Relaxed structures from a DFT study of the gas-phase ligand exchange Si(CH3)4 + AlCl3 → SiCl(CH3)3 + Al(CH3)Cl2

They can include metastable forms and fragments. Learned potentials proposed many of the starting structures.

The reactants' complex (1 Al, 4 C, 3 Cl, 12 H and 1 Si atoms, singlet), relaxed in ωB97X-D3(BJ):
21
pbc="F F F"
C 1.08 -0.008 -2.025
H 0.217 -0.169 -2.69
H 1.921 -0.604 -2.415
H 1.363 1.054 -2.087
Si 0.686 -0.504 -0.271
C 2.118 -0.166 0.874
H 2.413 0.895 0.844
H 2.995 -0.767 0.584
H 1.866 -0.419 1.916
C -0.776 0.576 0.31
H -0.979 0.258 1.347
H -0.418 1.616 0.236
H -1.6 0.347 -0.386
C 0.135 -2.283 -0.171
H 0.944 -2.957 -0.495
H -0.14 -2.559 0.86
H -0.738 -2.469 -0.817
Al -2.551 1.876 1.009
Cl -2.884 3.028 -0.712
Cl -1.679 2.858 2.646
Cl -3.974 0.397 1.442
